Relaxed structures: amorphous Hf54Y46 oxynitride with 17% N

A learned potential made each cell by melting and quenching, and DFT then relaxed it at 0 K.

A cell of the glass, with its volume free (Hf21N11O51Y17), relaxed in r2SCAN+rVV10:
100
Lattice="11.0724 0 0 0 11.0724 0 0 0 11.0724" pbc="T T T"
O 6.382 2.579 0.048
Hf 1.641 8.343 0.092
O 9.273 0.096 0.243
Y 5.069 10.796 0.17
Hf 6.425 4.839 0.492
O 0.157 5.062 0.872
O 0.528 9.975 0.875
O 5.342 6.657 0.954
Y 9.622 6.776 1.048
O 8.792 2.72 1.207
N 4.099 1.433 1.32
Hf 10.771 3.137 1.253
O 6.811 10.472 1.29
Y 2.058 0.575 1.423
O 7.908 5.465 1.704
O 8.955 8.918 1.711
N 5.146 3.996 1.946
O 1.451 7.614 2.001
Y 6.855 1.899 2.111
Hf 10.06 10.611 2.143
O 0.081 1.266 2.221
N 1.886 3.158 2.361
O 8.438 0.453 3.033
Hf 3.844 2.778 2.965
Y 1.078 5.541 3.101
Y 4.925 5.967 3.125
O 10.178 6.537 3.128
O 2.798 10.316 3.062
O 10.395 3.771 3.162
Y 7.154 9.607 3.385
Y 8.663 4.992 3.644
Hf 1.892 8.615 3.686
O 0.033 9.641 3.715
O 5.203 1.332 3.939
O 3.174 6.979 3.974
O 5.177 9.477 4.028
Hf 0.708 2.556 4.112
O 7.632 2.945 4.06
O 7.778 7.695 4.176
O 6.546 5.342 4.413
Hf 4.026 10.871 4.637
O 4.326 3.927 4.679
O 2.455 1.522 4.758
Y 9.892 8.086 4.784
Hf 8.545 1.266 4.905
N 1.117 4.294 5.14
O 0.867 7.183 5.072
N 10.486 1.399 5.296
O 8.186 10.365 5.342
Hf 6.209 3.543 5.586
O 2.535 9.584 5.587
O 9.326 6.031 5.722
Hf 7.086 6.728 5.829
O 5.275 7.543 6.161
Y 0.784 11.004 6.181
O 7.249 1.816 6.393
Y 2.848 3.331 6.381
Y 2.994 7.329 6.372
Hf 0.13 5.514 6.511
O 10.527 9.213 6.738
N 6.857 5.023 6.999
O 5.072 10.627 6.954
O 3.492 5.349 7.195
N 4.967 2.999 7.26
O 7.632 8.16 7.287
O 2.076 1.208 7.519
Y 8.741 10.453 7.53
O 1.27 6.795 7.656
O 0.848 3.98 7.829
Hf 5.68 8.738 7.761
Hf 5.771 1.22 7.893
Hf 5.132 4.898 8.145
O 10.12 6.036 8.346
O 3.78 8.482 8.288
O 10.523 0.77 8.367
Hf 10.881 8.078 8.48
Y 8.043 6.282 8.836
Y 2.973 10.537 8.816
O 7.471 0.717 8.878
Hf 0.974 2.259 8.921
O 5.718 6.836 8.886
N 9.384 9.318 9.342
N 1.143 9.352 9.272
N 4.501 1.071 9.517
Y 1.068 5.314 9.788
O 6.142 9.289 9.789
O 2.376 3.361 9.977
O 7.757 4.511 9.982
Y 8.389 2.39 10.145
O 4.902 4.573 10.114
Hf 10.83 10.702 10.051
O 1.513 0.801 10.3
O 10.611 2.905 10.252
Hf 4.502 7.558 10.422
O 2.72 6.681 10.462
O 0.033 7.239 10.451
Hf 4.209 2.705 10.739
O 7.979 7.389 10.744
Hf 7.978 9.379 10.895
N 3.485 9.296 11.029

A cell of the glass, with its volume free (Hf20N10O52Y18), relaxed in r2SCAN+rVV10:
100
Lattice="11.0472 0 0 0 11.0472 0 0 0 11.0472" pbc="T T T"
O 1.391 9.478 0.041
O 1.928 5.431 0.15
Y 0.266 3.414 0.185
O 0.076 7.125 0.355
Hf 9.092 6.551 0.634
Y 8.722 0.767 0.7
O 8.975 8.643 0.734
O 7.568 2.88 1.236
Hf 5.721 10.572 1.242
O 4.772 4.382 1.342
Hf 10.894 9.018 1.292
O 2.383 0.569 1.541
O 9.946 4.896 1.461
O 6.21 8.609 1.459
Hf 2.885 9.558 1.582
Y 5.402 6.629 1.658
O 10.391 10.952 1.657
O 5.222 1.455 1.769
O 0.924 2.524 1.968
Y 3.195 2.658 1.987
Y 1.566 6.171 2.188
O 7.843 6.631 2.229
N 3.315 7.59 2.274
O 7.5 10.77 2.368
Hf 6.221 3.121 2.69
O 10.85 7.477 2.724
Hf 0.738 0.761 2.853
O 1.233 9.654 2.939
N 4.392 10.09 2.907
O 2.328 4.445 3.302
Y 7.547 8.633 3.262
Y 8.973 5.206 3.537
O 10.027 1.689 3.553
Hf 8.448 0.539 4.011
O 4.21 2.482 3.955
N 6.687 4.717 3.984
N 6.99 1.931 4.136
Hf 3.817 8.518 4.17
Y 5.229 0.573 4.384
N 9.633 9.755 4.354
O 1.42 1.627 4.591
N 5.623 7.645 4.558
Hf 0.041 8.297 4.592
O 9.722 6.776 4.931
Hf 2.72 3.418 4.961
O 2.078 7.662 5.02
O 7.102 10.223 5.14
O 9.308 3.842 5.151
Hf 10.655 2.429 5.415
Hf 5.764 5.733 5.452
O 3.912 10.178 5.628
O 8.988 1.149 5.919
O 0.981 3.943 5.898
N 4.054 4.651 6.022
Y 7.48 3.016 6.082
Hf 9.265 10.05 6.419
O 10.83 8.631 6.611
O 5.385 1.743 6.693
Y 6.128 8.834 6.666
O 2.703 2.281 6.92
Y 2.604 6.406 6.886
N 7.071 5.517 7.041
Y 9.479 6.588 7.11
O 8.245 8.422 7.142
Hf 3.589 0.392 7.21
O 10.773 0.027 7.415
O 10.293 2.774 7.397
O 4.625 7.221 7.427
O 0.536 5.851 7.544
Hf 4.246 3.423 7.729
Hf 0.937 3.726 8
O 5.075 10.24 7.988
O 8.143 10.83 8.084
O 7.79 2.429 8.431
O 2.481 10.466 8.525
Hf 9.683 1.278 8.639
N 2.787 4.613 8.614
Y 6.299 0.833 8.736
Y 0.525 9.477 8.702
O 2.103 7.69 8.772
Hf 6.232 6.218 8.869
O 4.169 1.565 8.963
O 6.342 8.235 9.045
O 10.174 7.678 9.12
O 5.483 4.188 9.312
Y 4.083 8.624 9.305
O 0.804 2.045 9.358
O 10.827 4.653 9.516
Hf 0.77 6.41 9.631
Y 8.282 9.07 9.601
O 9.942 10.666 9.972
N 7.803 5.967 10.202
Y 2.498 0.868 10.292
Y 7.742 3.714 10.27
O 9.478 2.333 10.466
Hf 3.719 4.696 10.521
O 4.654 6.579 10.452
O 6.995 10.969 10.652
O 2.807 2.934 10.958
O 4.121 10.105 11.025

A cell of the glass, with its volume free (Hf21N11O51Y17), relaxed in r2SCAN+rVV10:
100
Lattice="11.1044 0 0 0 11.1044 0 0 0 11.1044" pbc="T T T"
O 6.807 4.259 0.133
O 3.581 3.508 0.435
Y 6.721 8.869 0.433
Y 1.848 2.117 0.466
O 5.536 6.848 0.532
Y 9.426 11.084 0.584
O 8.046 7.026 0.736
Y 5.507 2.51 0.943
Hf 1.262 9.415 0.937
O 10.317 5.903 1.414
O 0.498 3.287 1.734
Y 3.994 7.796 1.814
O 8.307 9.614 1.846
O 5.402 9.582 2.043
O 0.135 10.778 1.961
Y 7.01 5.548 2.109
O 0.818 7.757 2.194
O 2.924 1.501 2.401
Y 9.643 7.916 2.416
O 9.174 1.039 2.629
Y 0.994 5.481 2.618
O 2.622 9.438 2.635
O 5.511 3.979 2.807
O 5.976 1.352 2.871
Hf 10.071 2.831 2.895
O 8.294 3.867 3.008
Y 4.111 10.924 3.242
O 2.917 6.63 3.346
O 5.515 6.749 3.415
Y 7.455 10.846 3.415
O 8.184 6.791 3.639
O 2.497 4.295 3.947
Hf 10.702 10.937 3.954
Hf 2.22 2.318 4.089
Hf 4.362 5.156 4.14
Hf 1.393 8.295 4.107
O 10.526 8.925 4.065
O 10.786 4.182 4.218
N 0.278 1.761 4.28
Hf 6.496 2.82 4.313
O 0.411 6.528 4.515
O 6.916 9.205 4.723
Y 9.014 5.187 4.872
Hf 6.667 7.289 5.046
O 1.269 10.225 4.988
O 6.692 4.975 5.072
O 9.077 11.039 5.085
O 3.113 0.885 5.166
O 4.264 9.761 5.185
O 6.627 0.847 5.364
N 4.802 3.089 5.406
O 8.567 2.84 5.478
Y 1.745 5.604 5.918
N 4.129 5.882 6.032
Hf 10.922 2.857 6.062
O 2.25 7.997 6.055
O 1.843 3.108 6.263
O 8.268 6.829 6.344
Hf 5.937 10.189 6.345
Hf 2.693 10.144 6.357
Hf 8.414 1.124 6.615
O 5.753 8.146 6.813
Hf 3.729 1.991 6.857
N 10.556 4.744 6.988
Y 5.716 4.502 7.128
N 10.287 1.525 7.417
Hf 4.058 7.266 7.495
N 4.76 0.247 7.612
O 7.608 10.432 7.552
O 2.216 0.615 7.783
Hf 8.936 5.899 7.948
O 3.099 9.084 8.199
O 7.406 1.831 8.295
O 4.278 3.264 8.26
O 2.127 6.033 8.312
O 11.071 9.922 8.346
N 7.475 4.684 8.543
Y 9.076 9.091 8.557
Hf 0.409 4.918 8.774
N 4.96 6.042 8.84
N 10.625 6.915 8.816
Hf 0.442 0.659 8.865
Y 1.237 8.25 9.211
O 8.037 7.26 9.343
Hf 6.566 0.36 9.441
Hf 3.675 10.756 9.43
O 1.476 3.423 9.635
Y 3.435 4.562 9.698
Y 8.427 3.03 9.867
O 9.866 4.755 9.944
O 5.392 9.745 9.926
Hf 6.572 5.923 10.021
O 8.058 10.152 10.144
O 4.786 1.117 10.347
O 10.368 1.463 10.341
N 1.835 10.995 10.495
Hf 9.772 6.762 10.803
O 7.383 1.42 11.039
O 2.565 8.129 11.081
N 10.615 8.671 11.057

A cell of the glass, with its volume free (Hf20N10O52Y18), relaxed in r2SCAN+rVV10:
100
Lattice="11.0677 0 0 0 11.0677 0 0 0 11.0677" pbc="T T T"
O 2.559 0.165 0.092
O 8.919 7.749 0.156
O 9.941 4.441 0.443
O 7.598 2.824 0.485
N 4.322 2.653 0.726
Hf 4.511 0.708 0.833
Hf 1.63 9.135 0.818
O 0.507 7.495 0.949
Y 8.668 0.931 1.026
Y 4.745 6.922 0.967
Hf 9.85 6.284 1.165
N 2.571 5.086 1.311
Y 7.512 8.938 1.334
O 5.763 4.99 1.384
O 0.069 1.703 1.465
Hf 0.772 3.736 1.486
O 6.422 0.245 1.633
N 3.016 8.127 2.105
Y 7.524 4.052 2.244
O 0.711 10.125 2.257
O 9.031 10.211 2.283
N 0.045 5.291 2.536
Hf 1.678 6.543 2.543
O 3.692 0.097 2.588
Y 4.166 3.884 2.615
N 8.359 6.289 2.634
O 5.869 8.241 2.731
O 1.993 3.016 3.029
O 8.525 2.037 3.08
Y 1.672 0.802 3.23
O 6.034 3.056 3.582
Hf 3.813 9.306 3.641
Hf 10.35 9.601 3.691
Y 6.528 0.913 3.786
O 0.241 7.747 3.815
Hf 7.003 7.156 4.111
O 5.44 5.789 4.179
O 10.824 0.436 4.326
O 2.217 5.73 4.382
Y 9.988 5.839 4.355
O 8.618 8.547 4.358
O 2.019 9.945 4.608
O 10.733 3.591 4.731
O 5.213 10.484 4.674
Hf 9.556 1.954 4.854
Hf 1.721 3.662 5.073
O 8.138 0.281 5.345
O 2.087 1.651 5.353
O 3.812 3.911 5.35
N 3.841 8.159 5.382
O 7.972 5.771 5.468
Y 6.259 4.118 5.593
Hf 3.942 6.119 5.606
Y 1.331 7.983 5.806
O 6.613 8.312 5.832
O 8.115 2.902 5.925
O 10.435 9.444 6.014
O 5.664 2.05 6.335
O 10.846 6.328 6.27
Hf 8.273 9.412 6.256
Y 1.045 11.001 6.371
Hf 5.034 9.573 6.463
O 10.324 1.336 6.775
O 5.325 5.702 7.005
O 2.387 6.406 6.999
Y 3.61 2.285 7.142
Hf 7.309 1.434 7.154
N 1.587 3.613 7.158
O 3.793 0.006 7.304
N 6.82 10.503 7.486
Y 8.916 6.07 7.56
O 1.886 9.235 7.767
Hf 0.718 5.424 7.884
Hf 0.141 2.486 8.084
O 8.21 8.237 8.069
N 10.139 4.184 8.157
O 4.869 8.665 8.36
O 1.584 0.917 8.632
Y 6.099 6.733 8.837
O 10.594 6.944 8.776
O 7.177 2.345 8.875
Y 3.029 7.278 8.895
O 4.057 3.164 9.058
Hf 2.974 10.459 9.065
O 7.54 5.201 9.191
Hf 6.419 9.886 9.424
O 1.76 5.639 9.576
Y 9.835 8.746 9.616
O 10.118 1.663 9.802
Y 8.876 3.545 9.833
N 4.485 5.83 10.03
O 4.896 11.029 9.985
Y 5.847 3.611 10.296
O 2.924 8.82 10.337
Hf 2.991 4.317 10.408
O 0.27 10.108 10.506
O 8.041 10.33 10.526
O 1.344 3.039 10.599
Hf 0.735 1.031 10.743
O 6.136 8.243 10.712

A cell of the glass, with its volume free (Hf21N11O51Y17), relaxed in r2SCAN+rVV10:
100
Lattice="11.1339 0 0 0 11.1339 0 0 0 11.1339" pbc="T T T"
O 9.761 10.891 0.129
Y 6.425 1.199 0.188
Hf 3.768 3.163 0.229
Hf 9.205 3.428 0.31
Y 0.611 5.633 0.306
N 8.904 8.283 0.552
O 3.799 8.607 0.606
O 1.436 9.895 0.604
O 4.685 4.882 0.848
O 6.614 9.987 0.8
Y 3.558 10.847 0.823
O 2.508 6.327 0.941
Y 0.335 0.854 1.022
O 7.41 3.513 1.328
O 9.486 5.509 1.27
O 0.218 7.583 1.291
Hf 8.494 10.157 1.479
N 4.726 1.782 1.619
Hf 2.143 8.14 1.715
O 10.33 2.751 1.897
O 2.532 3.594 1.893
O 7.139 6.66 2.012
Y 5.482 8.263 1.998
O 7.593 0.8 2.124
O 2.094 0.561 2.368
Hf 9.609 7.236 2.441
Hf 3.814 5.073 2.733
Hf 7.373 4.794 2.852
O 4.486 10.028 2.883
O 10.254 0.156 2.99
Hf 6.18 1.906 3.215
N 3.517 7.042 3.221
O 8.709 9.029 3.174
Hf 2.863 2.2 3.359
O 1.696 9.086 3.467
N 5.563 4.217 3.557
O 0.121 7.105 3.748
O 7.987 3.039 3.849
Hf 10.127 2.326 3.884
O 8.82 5.955 3.972
Hf 0.985 10.895 4.04
N 0.995 1.85 4.375
O 6.615 0.055 4.533
N 4.512 1.635 4.497
O 2.983 4.006 4.459
Hf 8.868 10.529 4.609
Hf 2.274 7.635 4.757
Hf 4.484 10.671 4.792
Hf 10.543 5.872 5.149
N 10.389 3.864 5.188
O 10.731 10.168 5.394
O 2.488 10.864 5.389
O 8.962 1.257 5.462
O 3.99 8.598 5.497
O 1.511 5.937 5.742
Y 4.782 3.569 5.808
Y 8.229 3.553 6.016
Y 1.371 3.401 6.092
O 8.047 9.562 6.103
O 6.578 5.114 6.453
O 1.659 8.431 6.701
Y 6.92 0.294 6.784
O 4.876 10.765 6.928
N 10.195 6.621 6.974
O 6.449 2.425 7.061
Y 0.92 10.771 7.209
O 3.271 2.861 7.279
Y 9.31 8.607 7.532
Hf 3.582 8.947 7.456
Hf 1.193 6.64 7.806
Hf 6.402 6.596 7.79
O 0.585 1.762 7.855
O 8.913 3.788 7.994
O 0.81 4.592 7.968
O 5.416 8.303 8.1
O 2.689 10.439 8.423
O 3.031 7.204 8.532
Y 3.915 1.135 8.563
N 10.574 10.005 8.609
Hf 9.698 5.523 8.73
O 7.661 10.807 8.764
N 8.054 7.115 8.851
Y 6.828 3.606 8.99
O 5.522 5.42 9.038
Y 9.593 0.763 9.186
Hf 1.074 3.064 9.366
N 0.104 6.854 9.561
Y 6.361 9.381 9.797
O 5.163 2.571 9.959
O 8.102 2.167 10.25
O 10.666 4.276 10.173
O 8.213 4.896 10.233
O 4.953 11.02 10.156
O 2.415 4.384 10.264
O 2.491 1.704 10.44
Y 4.001 6.417 10.427
O 10.846 1.997 10.489
Y 10.888 8.903 10.567
O 5.963 7.466 10.945
Hf 7.794 6.683 11.119

A cell of the glass, with its volume free (Hf20N10O52Y18), relaxed in r2SCAN+rVV10:
100
Lattice="11.1298 0 0 0 11.1298 0 0 0 11.1298" pbc="T T T"
Y 2.937 2.86 0.002
O 10.198 6.123 0.081
Hf 7.099 10.052 0.239
O 10.414 0.81 0.264
Y 3.07 10.435 0.466
Hf 5.681 1.749 0.831
O 8.998 9.018 0.782
O 4.796 3.773 0.853
Y 10.989 4.242 0.959
O 5.45 6.667 0.956
O 2.028 4.747 1.132
Hf 8.805 1.553 1.289
O 7.871 5.875 1.335
Hf 10.842 10.149 1.257
N 3.765 1.289 1.551
O 7.2 2.992 1.683
O 7.011 0.458 1.906
Hf 6.036 4.89 1.937
N 2.945 7.727 1.864
O 6.406 9.125 1.895
Hf 9.419 7.289 1.985
O 0.014 8.353 2.303
O 10.087 2.77 2.359
N 1.461 10.809 2.367
Hf 4.923 7.83 2.54
N 9.468 0.009 2.626
O 10.226 5.556 2.892
Hf 2.508 5.786 2.923
N 4.458 5.675 3.145
Hf 7.691 10.177 3.218
Hf 3.247 0.544 3.315
O 3.969 9.757 3.335
Hf 1.803 8.803 3.383
O 8.369 8.22 3.465
Y 11.099 1.201 3.703
O 6.785 4.608 3.816
Y 8.731 3.763 3.887
O 1.788 4.267 4.101
O 4.531 2.071 4.375
N 1.798 6.968 4.445
O 5.717 7.798 4.474
O 1.993 1.569 4.581
O 6.585 10.741 4.739
Y 11.04 5.609 4.971
O 10.554 3.242 5.143
Y 5.535 5.718 5.147
O 8.215 2.058 5.241
Hf 3.15 3.297 5.171
O 10.349 7.776 5.179
N 1.932 9.821 5.243
O 8.813 5.514 5.647
Y 4.665 9.482 5.591
N 10.753 0.231 5.671
Y 8.127 7.762 5.667
Y 6.202 1.571 5.779
Hf 11.12 9.316 6.199
Hf 1.865 0.495 6.413
N 3.852 4.836 6.423
Hf 9.864 1.906 6.533
Y 2.459 6.673 6.54
O 3.931 0.08 6.78
O 2.84 2.392 6.936
O 6.573 9.159 6.893
O 6.414 3.416 7.146
O 9.233 9.113 7.084
N 6.402 6.228 7.176
O 3.792 8.183 7.18
Hf 7.983 4.944 7.404
O 0.854 5.128 7.378
O 0.731 7.838 7.527
O 0.544 1.952 7.621
O 6.575 0.669 7.825
O 9.098 3.309 7.861
O 1.011 10.47 7.873
Hf 7.91 10.246 7.993
Hf 1.685 3.524 8.213
Hf 5.058 4.659 8.212
O 9.26 0.653 8.293
Y 5.564 7.954 8.495
O 8.949 6.075 8.807
Y 4.568 0.404 8.931
Y 2.103 8.907 8.925
Y 11.09 6.433 9.013
Y 7.599 2.268 9.112
O 3.354 3.999 9.265
O 6.923 4.479 9.431
O 4.679 6.24 9.354
Y 0.281 0.745 9.498
O 7.204 9.217 9.55
O 4.031 9.407 9.655
O 1.842 6.954 9.864
O 2.612 0.918 9.963
O 5.406 2.158 9.985
O 0.881 3.246 10.085
Hf 8.362 5.233 10.616
O 0.968 9.897 10.698
O 7.769 0.778 10.751
O 9.127 3.458 10.927
Y 3.443 6.208 11.088
O 5.304 10.93 11.109
